Relaxed point defects in Cu2CdGeSe3S (Cm)

Each is one defect in a periodic cell, named by the atoms that it adds and removes. Nearby atoms may have rearranged, and its site needn't be the most stable one. Unless it was free, the lattice is the bulk crystal's, which may come from another functional.

Cd in place of one Se atom (Cd7Cu12Ge6S6Se17, charge -4), loosely relaxed in r2SCAN:
48
Lattice="3.9723 -8.0732 -5.4696 4.0811 -8.0732 5.4622 -8.0533 -8.0732 0.0073" pbc="T T T"
S 3.7 -8.069 -4.251
S -0.15 -12.106 -4.227
Cd -1.882 -16.118 -3.337
Cd 1.95 -12.187 -2.853
Ge 1.945 -8.054 -2.82
Ge -1.921 -12.003 -2.583
Cd -2.069 -8.07 -2.568
Se -1.896 -18.177 -1.499
Se -6.286 -10.004 -1.458
Se -2.002 -14.245 -1.408
Se 1.928 -9.935 -1.353
Se 1.948 -6.142 -1.367
Se 2.081 -18.011 -1.295
Se 2.09 -14.284 -1.281
Se 6.04 -14.006 -1.32
Se -2.218 -6.188 -0.761
Se -2.229 -9.905 -0.704
Cu 4.106 -10.019 -0.3
Cu -4.436 -5.673 -0.186
Cu -3.994 -13.999 -0.114
Cu -4.456 -10.397 -0.087
Cu 0.026 -18.037 -0.01
Cu 0.003 -14.284 -0.049
Cu 4.06 -13.973 0.032
Cu -0.062 -22.284 0.102
Cu 4.038 -18.258 0.061
Cu -0.139 -1.933 0.054
Cu 0.039 -9.937 0.214
Cu 0.041 -6.242 0.16
Cd -3.631 -8.016 0.724
S 4.003 -11.885 0.918
Se 0.252 -20.169 1.137
Se -3.792 -16.125 1.106
Se 0.275 -12.166 1.111
Se 4.092 -16.096 1.216
S -4.18 -12.162 1.219
Se 0.232 -4.043 1.191
S -0.024 -16.154 1.26
S 0.24 -8.065 1.454
Cd 6.027 -12.158 2.355
Cd -1.908 -11.962 2.504
Ge -1.895 -16.156 2.568
Ge 2.355 -12.475 2.594
Ge -1.802 -8.063 2.572
Ge -5.935 -12.119 2.69
Cd 2.311 -8.243 2.856
Se -2.194 -14.21 3.973
Se 2.032 -10.439 4.154

Cd in place of one Se atom (Cd7Cu12Ge6S6Se17, charge +1, atomic moments summing to 0.7 μB), relaxed in r2SCAN:
48
Lattice="3.9723 -8.0732 -5.4696 4.0811 -8.0732 5.4622 -8.0533 -8.0732 0.0073" pbc="T T T"
S 3.763 -8.063 -4.284
S -0.148 -12.08 -4.179
Cd -2.213 -16.172 -2.824
Ge -1.979 -12.121 -2.817
Cd 2.054 -12.129 -2.793
Ge 2.03 -8.085 -2.808
Se -1.948 -18.321 -1.309
Se 2.104 -17.988 -1.326
Se 2.115 -14.296 -1.341
Se -1.932 -13.992 -1.335
Se 6.038 -13.98 -1.343
Se -1.997 -10.23 -1.284
Se -6.113 -9.963 -1.349
Se 2.026 -9.946 -1.311
Se 2.068 -6.215 -1.32
Se -1.968 -5.904 -1.288
Cu -4.117 -10.546 -0.283
Cu -4.092 -5.567 -0.287
Cu -0.047 -22.295 0.005
Cu 4.097 -18.303 0.006
Cu 0.099 -18.03 -0.029
Cu 0.119 -14.235 -0.042
Cu -3.937 -13.994 -0.024
Cu 4.069 -14.007 0.03
Cu 4.056 -10.193 -0.013
Cu 0.027 -9.966 0.046
Cu 0.065 -6.186 0.032
Cu -0.043 -1.921 0.018
Cd -4.062 -8.073 0.823
Se 0.247 -20.169 1.134
Se -3.745 -16.137 1.133
Se 0.246 -12.124 1.146
Se 0.258 -4.034 1.14
Se 4.246 -16.155 1.16
S -0.068 -16.126 1.187
S 3.91 -12.094 1.216
S -0.03 -8.066 1.237
S -4.098 -12.123 1.269
Ge -1.854 -16.16 2.59
Cd 2.05 -16.143 2.616
Cd 6.077 -12.163 2.581
Ge 2.123 -12.106 2.631
Ge -1.919 -8.07 2.551
Cd 2.111 -8.063 2.59
Ge -5.93 -12.104 2.651
Cd -1.93 -12.069 2.671
Se -2.002 -14.307 4.139
Se 2.086 -10.234 4.114

Cd in place of one Ge atom (Cd7Cu12Ge5S6Se18, charge -2), loosely relaxed in r2SCAN:
48
Lattice="3.9723 -8.0732 -5.4696 4.0811 -8.0732 5.4622 -8.0533 -8.0732 0.0073" pbc="T T T"
S 3.829 -8.058 -4.26
S -0.163 -12.16 -4.201
Cd -2.039 -16.148 -2.888
Cd 1.998 -12.208 -2.799
Ge -1.962 -12.147 -2.807
Ge 2.057 -8.074 -2.832
Se -6.08 -9.97 -1.365
Se 2.057 -9.968 -1.395
Se 2.05 -6.197 -1.357
Se -2.002 -18.31 -1.317
Se -2.007 -14.006 -1.292
Se 6.014 -13.983 -1.329
Se -2 -10.258 -1.329
Se -2.042 -5.895 -1.311
Se 2.015 -18.147 -1.152
Se 2.029 -14.161 -1.161
Cu -4.045 -10.218 -0.056
Cu 0.059 -10.015 -0.064
Cu 0.01 -6.126 -0.058
Cu -0.014 -22.326 -0.037
Cu -4.018 -13.994 0.012
Cu 4.034 -10.175 -0.025
Cu -4.081 -5.953 -0.018
Cu -0.005 -1.892 -0.003
Cu 4.043 -18.314 0.075
Cu -0.02 -18.066 0.053
Cu -0.003 -14.214 0.051
Cu 4.045 -13.948 0.072
Se -3.977 -8.094 1.03
S 0.038 -8.068 1.051
Se 0.217 -4.027 1.137
Se 0.215 -20.232 1.183
Se -3.806 -16.133 1.156
S -0.141 -16.139 1.229
Se 4.25 -16.128 1.158
S -4.178 -12.087 1.214
Se 0.17 -12.07 1.199
S 3.879 -12.026 1.264
Ge -1.927 -16.152 2.639
Cd 2.025 -16.146 2.622
Ge -5.956 -12.108 2.646
Cd 6.049 -12.132 2.592
Cd -1.904 -8.089 2.629
Cd 1.989 -8.078 2.566
Ge 2.071 -12.081 2.662
Cd -2.047 -12.025 2.677
Se -1.998 -14.264 4.082
Se 2.055 -10.215 4.17

Ge in place of one S atom (Cd6Cu12Ge7S5Se18, charge -2), relaxed in r2SCAN:
48
Lattice="3.9723 -8.0732 -5.4696 4.0811 -8.0732 5.4622 -8.0533 -8.0732 0.0073" pbc="T T T"
Ge 3.884 -8.067 -4.609
S -0.205 -12.084 -4.222
Cd -2.246 -16.177 -2.944
Ge 2.189 -8.092 -2.94
Ge -1.984 -12.117 -2.786
Cd 1.957 -12.047 -2.821
Se -5.973 -10.006 -1.391
Se -1.997 -18.29 -1.272
Se 2.043 -18.036 -1.34
Se 2.042 -14.268 -1.338
Se -2.046 -13.993 -1.309
Se 6.087 -13.939 -1.263
Se -2.033 -10.249 -1.277
Se 1.978 -9.92 -1.3
Se 1.996 -6.238 -1.33
Se -2.042 -5.924 -1.287
Cu -0.008 -14.259 -0.062
Cu 0.085 -2.092 -0.057
Cu 0.063 -22.096 -0.017
Cu 4.075 -18.243 0.003
Cu 0.038 -17.95 -0.031
Cu 4.052 -14.056 0.026
Cu -4.064 -14.005 0.016
Cu 4.005 -10.221 -0.011
Cu -0.016 -9.975 0.012
Cu 0.006 -6.267 -0.032
Cu -4.039 -10.193 0.063
Cu -4.027 -5.952 0.075
Se 0.169 -12.139 1.092
Se 0.142 -4.139 1.125
Se 0.236 -20.056 1.164
Se 4.155 -16.157 1.235
Se -3.834 -16.146 1.185
S -0.142 -16.095 1.23
S 3.857 -12.121 1.224
Se -3.802 -8.08 1.244
S -4.23 -12.102 1.262
S -0.071 -8.099 1.273
Cd 6.037 -12.212 2.575
Cd -2.03 -12.109 2.564
Ge 2.034 -12.128 2.633
Cd 1.986 -16.16 2.662
Ge -1.933 -16.148 2.652
Ge -1.886 -8.077 2.65
Cd 2.058 -8.061 2.743
Ge 2.006 -4.019 2.676
Se -1.906 -14.246 4.113
Se 2.13 -10.281 4.168

Ge in place of one S atom (Cd6Cu12Ge7S5Se18, charge -1, atomic moments summing to 0.7 μB), relaxed in r2SCAN:
48
Lattice="3.9723 -8.0732 -5.4696 4.0811 -8.0732 5.4622 -8.0533 -8.0732 0.0073" pbc="T T T"
Ge 3.924 -8.038 -4.549
S -0.213 -12.087 -4.216
Cd -2.194 -16.239 -2.9
Ge 2.152 -8.094 -2.9
Ge -1.985 -12.142 -2.778
Cd 1.931 -12.069 -2.792
Se -5.942 -9.968 -1.38
Se -1.982 -18.333 -1.251
Se 2.038 -18.034 -1.324
Se 2.028 -14.273 -1.318
Se -2.034 -14.021 -1.306
Se 6.009 -13.955 -1.324
Se -2.026 -10.264 -1.281
Se 1.969 -9.926 -1.291
Se 1.985 -6.233 -1.314
Se -2.045 -5.917 -1.287
Cu 0.036 -22.132 -0.181
Cu 0.093 -2.078 -0.183
Cu 4.056 -18.248 0.022
Cu 0.046 -18.023 0.015
Cu -0.02 -14.254 -0.035
Cu -4.055 -14.002 0.001
Cu 4.003 -10.219 -0.025
Cu -0.022 -9.97 0.034
Cu -0.015 -6.185 0.001
Cu 4.024 -14.046 0.05
Cu -4.009 -10.173 0.081
Cu -4.018 -5.943 0.085
Se 0.204 -12.128 1.129
Se 0.219 -20.16 1.174
Se 4.165 -16.155 1.232
Se -3.819 -16.148 1.162
S -0.129 -16.124 1.223
S -4.222 -12.102 1.239
S 3.868 -12.104 1.233
Se -3.796 -8.065 1.244
Se 0.148 -4.045 1.161
S -0.104 -8.064 1.251
Ge -1.924 -16.14 2.625
Cd 6.03 -12.196 2.607
Cd -2.031 -12.083 2.564
Ge 2.07 -12.139 2.645
Cd 1.994 -16.169 2.668
Ge -6.015 -12.084 2.669
Ge -1.893 -8.073 2.665
Cd 2.047 -8.063 2.66
Se -1.88 -14.245 4.091
Se 2.073 -10.256 4.136

Ge in place of one Se atom (Cd6Cu12Ge7S6Se17, charge -2), loosely relaxed in r2SCAN:
48
Lattice="3.9723 -8.0732 -5.4696 4.0811 -8.0732 5.4622 -8.0533 -8.0732 0.0073" pbc="T T T"
S -0.217 -12.068 -4.239
S 3.787 -8.027 -4.242
Cd -1.822 -15.837 -3.259
Cd 1.975 -12.145 -2.869
Ge -1.966 -12.118 -2.788
Ge 2.002 -8.05 -2.844
Se -1.932 -18.106 -1.572
Se 2.009 -9.935 -1.374
Se 2.02 -17.989 -1.329
Se 2.056 -14.271 -1.318
Se -2.06 -14.006 -1.309
Se 6.022 -13.911 -1.339
Se -1.979 -10.303 -1.284
Se -6.087 -9.95 -1.336
Se 1.891 -6.183 -1.333
Se -2.374 -6.381 -0.74
Cu 4.146 -10.087 -0.218
Cu -0.041 -18.005 -0.06
Cu -4.113 -14.036 -0.052
Cu -4.049 -10.283 -0.074
Cu -0.065 -22.264 0.032
Cu 4.03 -18.233 -0.025
Cu 0.01 -14.222 -0.019
Cu 4.032 -13.916 0.034
Cu -0.043 -1.884 0.029
Cu 0.067 -10.016 0.067
Cu -0.092 -6.279 0.109
Cu -4.536 -6.054 0.361
Ge -3.587 -8.187 0.833
Se -3.798 -16.136 1.14
S 3.96 -11.915 1.079
Se 0.235 -4.046 1.129
Se 0.217 -20.131 1.162
S -0.11 -16.121 1.225
Se 4.159 -16.079 1.16
S -4.147 -12.139 1.192
Se 0.303 -12.145 1.19
S 0.076 -8.151 1.372
Cd 6.002 -12.11 2.535
Cd -1.925 -12.023 2.545
Ge -1.917 -16.145 2.624
Ge -5.924 -12.055 2.617
Ge -1.885 -8.057 2.57
Cd 2.003 -16.144 2.732
Ge 2.295 -12.435 2.726
Cd 2.182 -8.153 2.793
Se -2.095 -14.226 4.056
Se 2.079 -10.361 4.169

Ge in place of one Cu atom (Cd6Cu11Ge7S6Se18, charge +3), relaxed in r2SCAN:
48
Lattice="3.9723 -8.0732 -5.4696 4.0811 -8.0732 5.4622 -8.0533 -8.0732 0.0073" pbc="T T T"
S -0.188 -12.092 -4.246
S 3.847 -8.052 -4.246
Cd 1.985 -12.102 -2.863
Cd -1.936 -16.155 -2.809
Ge -1.883 -12.158 -2.76
Ge 1.942 -8.049 -2.758
Se -2.079 -18.325 -1.318
Se 2.01 -17.989 -1.296
Se 2.063 -14.263 -1.339
Se -2.004 -14.016 -1.286
Se 5.962 -14.019 -1.34
Se -1.994 -10.268 -1.333
Se -6.008 -9.944 -1.308
Se 1.986 -9.945 -1.325
Se 2.005 -6.198 -1.277
Se -2.06 -5.943 -1.32
Ge 0.013 -22.254 -0.075
Cu -0.055 -18.021 -0.092
Cu 4.018 -18.292 -0.012
Cu 0.06 -14.277 -0.023
Cu -4.021 -14.006 0.006
Cu -3.982 -10.218 -0.018
Cu 3.965 -10.199 0.004
Cu -0.002 -9.991 0.042
Cu -0.048 -6.146 -0.013
Cu 0.023 -1.87 -0.045
Cu 4.005 -14.044 0.08
Cu -4.004 -5.937 0.082
Se 4.23 -16.176 1.144
Se -3.831 -16.142 1.134
Se 0.209 -12.145 1.142
Se -3.778 -8.098 1.14
Se 0.22 -4.011 1.131
Se 0.175 -20.156 1.185
S -0.14 -16.163 1.207
S -4.148 -12.099 1.206
S 3.847 -12.094 1.22
S -0.138 -8.054 1.217
Ge -1.945 -16.235 2.579
Cd 2.014 -16.172 2.615
Ge -5.934 -12.039 2.586
Cd -1.998 -11.974 2.558
Cd 2.014 -8.222 2.565
Ge -1.908 -8.066 2.648
Ge 2.075 -12.141 2.656
Cd 5.916 -12.132 2.677
Se -1.871 -14.243 4.101
Se 2.064 -10.288 4.171

Ge in place of one Cu atom (Cd6Cu11Ge7S6Se18, charge +2, atomic moments summing to 0.8 μB), relaxed in r2SCAN:
48
Lattice="3.9723 -8.0732 -5.4696 4.0811 -8.0732 5.4622 -8.0533 -8.0732 0.0073" pbc="T T T"
S -0.191 -12.082 -4.242
S 3.857 -8.244 -4.126
Cd 1.979 -12.112 -2.858
Cd -1.952 -16.167 -2.756
Ge -1.912 -12.104 -2.769
Ge 1.98 -8.11 -2.76
Se 5.897 -14.01 -1.433
Se -2.051 -18.361 -1.302
Se 2.024 -18.001 -1.326
Se 2.019 -14.269 -1.329
Se -2.023 -13.976 -1.303
Se -1.998 -10.235 -1.305
Se 1.974 -9.976 -1.291
Se -6.037 -9.925 -1.306
Se 2.027 -6.221 -1.312
Se -2.032 -5.927 -1.31
Cu -0.022 -17.973 -0.099
Cu -0.02 -1.93 -0.063
Ge -0.001 -22.291 -0.01
Cu 4.022 -18.282 -0.011
Cu 0.011 -14.259 -0.018
Cu -4.026 -14.004 0.009
Cu 3.994 -14.032 0.047
Cu -4.012 -10.19 -0.014
Cu 3.984 -10.221 0.003
Cu -0.008 -6.173 -0.03
Cu -0.014 -9.995 0.06
Cu -3.99 -5.931 0.082
Se 4.254 -16.165 1.14
Se -3.801 -16.15 1.117
Se 0.217 -12.139 1.146
Se 0.199 -4.045 1.114
Se 0.208 -20.025 1.224
S -0.123 -16.138 1.216
S -4.174 -12.088 1.192
S 3.87 -12.108 1.233
Se -3.803 -8.079 1.164
S -0.153 -8.058 1.208
Cd -2.015 -12.008 2.545
Cd 2.024 -8.182 2.527
Ge -1.923 -16.2 2.589
Cd 2.039 -16.153 2.616
Ge -5.965 -12.064 2.577
Ge -1.915 -8.061 2.647
Ge 2.085 -12.137 2.652
Cd 5.97 -12.118 2.672
Se -1.825 -14.243 4.058
Se 2.045 -10.259 4.128

Ge in place of one Cd atom (Cd5Cu12Ge7S6Se18, charge +2), relaxed in r2SCAN:
48
Lattice="3.9723 -8.0732 -5.4696 4.0811 -8.0732 5.4622 -8.0533 -8.0732 0.0073" pbc="T T T"
S -0.189 -12.1 -4.263
S -4.066 -16.143 -4.171
Ge -1.998 -12.101 -2.896
Cd 1.972 -12.121 -2.852
Ge -2.079 -16.155 -2.824
Ge 2.065 -8.088 -2.739
Se -2.045 -18.21 -1.392
Se -2.041 -14.099 -1.392
Se 1.996 -18.032 -1.301
Se 2.012 -14.276 -1.31
Se 6.052 -13.941 -1.296
Se -2.006 -10.285 -1.32
Se -6.045 -9.954 -1.34
Se 1.994 -9.973 -1.293
Se 2.022 -6.194 -1.305
Se -2.007 -5.929 -1.319
Cu 0.036 -22.359 0.004
Cu 4.037 -18.269 -0.013
Cu -0.059 -18.021 -0.041
Cu -0.033 -14.26 -0.031
Cu -4.004 -14.033 0.005
Cu 4.03 -14.025 0.011
Cu -4.038 -10.18 -0.022
Cu 4.033 -10.198 -0.009
Cu -0.022 -9.98 0.028
Cu 0 -6.172 -0.002
Cu -4.013 -5.967 0.017
Cu 0.019 -1.874 0.014
Se 0.186 -20.18 1.102
Se 0.211 -12.122 1.139
Se 0.218 -4.034 1.138
Se 4.325 -16.15 1.158
Se -3.824 -16.15 1.174
S -0.139 -16.142 1.232
S -4.125 -12.095 1.193
S 3.886 -12.109 1.213
Se -3.968 -8.077 1.212
S -0.211 -8.062 1.217
Ge -1.925 -16.153 2.643
Cd 2.047 -16.165 2.598
Ge -5.928 -12.134 2.583
Cd -1.98 -12.117 2.628
Ge 2.099 -12.114 2.644
Cd 6.043 -12.119 2.602
Cd 1.986 -8.056 2.617
Ge -1.943 -8.083 2.701
Se -1.943 -14.285 4.128
Se 2.079 -10.233 4.151

Cd in place of one Cu atom (Cd13Cu23Ge12S12Se36, charge +1), relaxed in r2SCAN:
96
Lattice="-12.1344 0 -5.4549 0.1088 -8.0732 10.9318 0.1088 8.0732 10.9318" pbc="T T T"
Cd -10.035 -0.034 -2.74
Se -10.063 -2.206 -1.267
Se -10.091 2.174 -1.294
Cu -8.038 -1.901 0.03
Cu -8.082 1.901 0.024
Se -11.873 -0.003 1.165
S -8.201 0.001 1.236
Se -3.809 -0.012 1.158
S -0.119 -0.172 1.349
Cd -10.038 -3.957 2.554
Ge -9.985 0.015 2.648
Cd -6.042 0.001 2.636
Cd -10.064 4.021 2.633
Ge -1.972 -0.03 2.695
Se -9.803 -6.18 4.033
Se -6.01 -2.169 4.148
Se -10.013 -1.857 4.142
Se -1.987 -1.889 4.173
Se -10.025 1.865 4.163
Se -1.966 1.851 4.17
Se -6.001 2.166 4.154
Se -10.011 6.208 4.15
Cd -12.019 -6.13 5.435
Cu -7.892 -5.935 5.54
Cu -8.021 -2.131 5.483
Cu 0.029 -2.135 5.475
Cu -4.016 -1.897 5.473
Cu -4.003 1.901 5.478
Cu -8.019 2.137 5.484
Cu 0.034 2.136 5.495
Cu -8.023 5.934 5.483
Se -3.779 -4.026 6.604
Se -7.789 0.003 6.624
Se -11.814 4.018 6.63
Se -3.769 4.04 6.612
S -8.144 -4.026 6.704
S -0.098 -4.042 6.684
S -4.124 -0.002 6.695
S -8.147 4.037 6.702
S -0.094 4.043 6.698
Se -11.838 -3.855 6.758
Cd -5.975 -4.044 8.112
Ge -1.898 -3.986 8.069
Cd -10 -0.007 8.099
Ge -5.904 0.001 8.114
Cd -1.96 0.002 8.085
Ge -9.927 4.029 8.119
Cd -5.983 4.025 8.094
Ge -1.888 4.02 8.102
Ge -9.881 -4.02 8.171
Se -2.09 -5.929 9.477
Se -5.962 -6.21 9.629
Se -1.923 -2.171 9.62
Se -5.924 -1.871 9.609
Se -5.926 1.863 9.618
Se -9.951 2.163 9.616
Se -1.919 2.167 9.609
Se -1.921 5.888 9.611
Se -5.933 6.201 9.613
Se -9.941 -2.16 9.656
Cu 0.091 -1.828 10.881
Cu -7.945 1.893 10.934
Cu 0.08 1.901 10.924
Cu -3.926 2.139 10.949
Cu -3.94 5.933 10.942
Cu 0.098 6.108 10.89
Cu -3.987 -5.952 10.994
Cu -3.936 -2.14 10.954
Cu -7.919 -1.908 10.955
Se -7.738 -4.037 12.092
Se -11.743 0.015 12.074
Se -3.696 0 12.076
Se -7.698 4.028 12.068
S -4.074 -4.037 12.178
S -8.063 -0.006 12.151
S -0.033 0.019 12.165
S -4.054 4.038 12.165
Ge -9.847 -0.045 13.54
Ge -5.868 -4.041 13.592
Cd -1.976 -4.027 13.647
Cd -5.905 -0.01 13.559
Ge -1.823 0.007 13.574
Ge -5.836 4.039 13.582
Cd -1.895 4.027 13.554
Se -5.9 -2.171 15.082
Se -1.863 -1.839 15.105
Se -1.845 1.868 15.081
Se -5.834 2.166 15.075
Cu 0.15 -2.134 16.406
Cu -3.902 -1.904 16.401
Cu -3.851 1.902 16.417
Cu 0.162 2.144 16.385
Se -7.677 -0.007 17.57
S -4.033 -0.002 17.612
Cd -1.852 -0.097 18.94
Ge -5.79 -0.004 19.06

Cu in place of one Cd atom (Cd11Cu25Ge12S12Se36, charge -1), relaxed in r2SCAN:
96
Lattice="-12.1344 0 -5.4549 0.1088 -8.0732 10.9318 0.1088 8.0732 10.9318" pbc="T T T"
S -12.101 0.013 -4.137
Cu -10.156 0 -2.874
Se -10.053 -1.99 -1.445
Se -10.063 1.992 -1.441
Cu -12.011 -2.125 -0.065
Cu -8.108 -1.89 -0.026
Cu -8.103 1.874 -0.048
Cu -12.016 2.125 -0.037
Se -3.747 -0.002 1.148
Se -11.851 -0.003 1.158
S -8.175 -0.002 1.236
Cd -10.058 -4.036 2.613
Ge -9.965 -0.003 2.649
Cd -5.979 -0.009 2.607
Ge -1.824 0.003 2.617
Cd -10.054 4.03 2.619
Se -10.008 -6.204 4.134
Se -1.936 -1.852 4.14
Se -1.935 1.852 4.147
Se -5.971 2.163 4.144
Se -10.021 6.206 4.137
Se -5.964 -2.172 4.153
Se -9.99 -1.872 4.156
Se -9.987 1.865 4.158
Cu -11.999 -6.192 5.513
Cu -8.032 -5.997 5.531
Cu -7.983 -2.139 5.5
Cu -11.999 -1.904 5.505
Cu -3.944 -1.9 5.488
Cu -12.002 1.908 5.505
Cu -3.958 1.9 5.478
Cu -7.977 2.138 5.502
Cu -8.037 6.004 5.529
Cu -12.02 6.222 5.52
Se -11.802 -4.043 6.635
Se -3.753 -4.038 6.626
Se -7.788 0 6.643
Se -3.757 4.04 6.625
Se -11.801 4.056 6.631
S -8.145 -4.051 6.701
S -0.078 -4.003 6.662
S -4.099 0.002 6.703
S -0.079 4.014 6.665
S -8.143 4.055 6.695
Ge -9.924 -4.119 8.14
Cd -5.987 -4.066 8.098
Ge -1.852 -4.036 8.106
Cd -10.003 -0.006 8.146
Ge -5.89 0 8.12
Cd -1.928 -0.005 8.104
Ge -1.855 4.042 8.106
Ge -9.921 4.12 8.135
Cd -5.991 4.051 8.099
Se -5.913 -6.224 9.625
Se -1.872 -5.907 9.612
Se -9.97 -2.214 9.616
Se -1.887 -2.177 9.627
Se -5.94 -1.875 9.611
Se -5.925 1.868 9.621
Se -9.972 2.211 9.608
Se -1.885 2.175 9.619
Se -1.883 5.909 9.618
Se -5.937 6.22 9.615
Cu -3.933 -2.137 10.938
Cu -7.976 -1.909 10.942
Cu -7.977 1.907 10.931
Cu -3.927 5.939 10.936
Cu -3.893 -5.938 10.951
Cu -3.909 2.139 10.953
Se -7.735 -4.062 12.059
Se -11.779 -0.002 12.083
S -8.1 0.002 12.147
Se -3.71 0 12.089
Se -7.736 4.052 12.065
S -4.056 -4.033 12.166
S -0.025 0.002 12.17
S -4.056 4.041 12.167
Cd -1.881 -4.057 13.561
Ge -5.86 -4.039 13.571
Ge -9.887 -0.001 13.57
Cd -5.939 -0.007 13.564
Ge -1.821 0.004 13.58
Ge -5.857 4.033 13.576
Cd -1.88 4.047 13.561
Se -5.918 -2.174 15.088
Se -1.876 -1.87 15.072
Se -1.861 1.869 15.084
Se -5.917 2.166 15.086
Cu 0.134 -2.143 16.394
Cu -3.91 -1.903 16.4
Cu -3.907 1.904 16.4
Cu 0.158 2.144 16.412
S -4.054 0 17.617
Se -7.852 0.004 17.681
Ge -5.87 0.002 19.021
Cd -1.887 -0.001 19.013

One Cu vacancy (Cd12Cu23Ge12S12Se36, charge -1), relaxed in r2SCAN:
95
Lattice="-12.1344 0 -5.4549 0.1088 -8.0732 10.9318 0.1088 8.0732 10.9318" pbc="T T T"
Cd -10.183 0.027 -2.902
Se -10.071 -2.141 -1.337
Se -10.054 2.188 -1.349
Cu -8.07 -1.897 0
Cu -8.061 1.906 -0.014
Cu -12.073 2.15 -0.015
Se -11.857 0.018 1.143
Se -3.808 0.013 1.146
S -8.193 0.009 1.219
S -0.186 0.027 1.191
Ge -9.977 -0.009 2.64
Cd -6.019 0.003 2.607
Ge -1.893 -0.028 2.618
Cd -10.046 4.037 2.622
Cd -10.077 -4.126 2.693
Se -5.993 -2.159 4.142
Se -10.021 -1.873 4.135
Se -1.966 -1.875 4.15
Se -10.001 1.863 4.146
Se -1.951 1.856 4.119
Se -5.973 2.178 4.139
Se -10.008 6.203 4.137
Se -10.126 -6.261 4.211
Cu -8.077 -5.915 5.402
Cu -8.021 -2.135 5.465
Cu 0.054 -2.132 5.472
Cu -12.012 -1.921 5.518
Cu -3.984 -1.894 5.474
Cu -3.959 1.899 5.457
Cu -7.988 2.145 5.477
Cu -8 5.952 5.475
Cu -12.015 6.182 5.508
Se -11.749 -4.088 6.554
Se -3.77 -4.028 6.613
Se -7.783 0.004 6.616
Se -11.809 4.031 6.625
Se -3.75 4.035 6.613
S -8.133 -4.036 6.695
S -0.093 -4.026 6.699
S -4.113 0.008 6.692
S -8.137 4.046 6.699
S -0.085 4.036 6.685
Ge -1.891 -4.054 8.115
Ge -9.951 -4.004 8.083
Cd -5.982 -4.043 8.087
Cd -10.003 0.001 8.101
Ge -5.899 0.006 8.111
Cd -1.939 0.002 8.082
Cd -5.968 4.039 8.089
Ge -9.928 4.051 8.116
Ge -1.867 4.058 8.108
Se -5.912 -6.215 9.611
Se -1.781 -5.833 9.647
Se -9.94 -2.158 9.625
Se -1.886 -2.157 9.597
Se -5.916 -1.863 9.611
Se -5.935 1.872 9.619
Se -9.964 2.18 9.615
Se -1.901 2.179 9.602
Se -1.891 5.921 9.608
Se -5.935 6.21 9.605
Cu -3.848 -5.933 10.853
Cu -3.905 -2.143 10.934
Cu -7.963 1.91 10.95
Cu 0.107 1.898 10.928
Cu -3.919 2.139 10.943
Cu -3.922 5.947 10.929
Cu -7.929 -1.9 10.954
S -4.037 -4.054 12.141
Se -7.71 -4.039 12.084
Se -11.752 -0.006 12.103
Se -3.703 0.002 12.089
Se -7.758 4.051 12.099
S -8.079 0.004 12.167
S -0.032 0.004 12.157
S -4.064 4.046 12.157
Cd -1.808 -4.066 13.476
Ge -5.814 -4.028 13.568
Ge -9.862 0.034 13.601
Cd -5.923 0.005 13.565
Ge -1.815 -0.01 13.578
Ge -5.858 4.046 13.569
Cd -1.894 4.033 13.56
Se -1.838 -1.897 15.048
Se -5.857 -2.167 15.09
Se -1.852 1.859 15.082
Se -5.892 2.184 15.074
Cu 0.162 -2.135 16.398
Cu -3.836 -1.894 16.415
Cu -3.889 1.9 16.401
Cu 0.159 2.136 16.421
Se -7.682 0.026 17.538
S -3.986 0.004 17.641
Ge -5.801 0.003 19.025
Cd -1.824 0.089 19.081
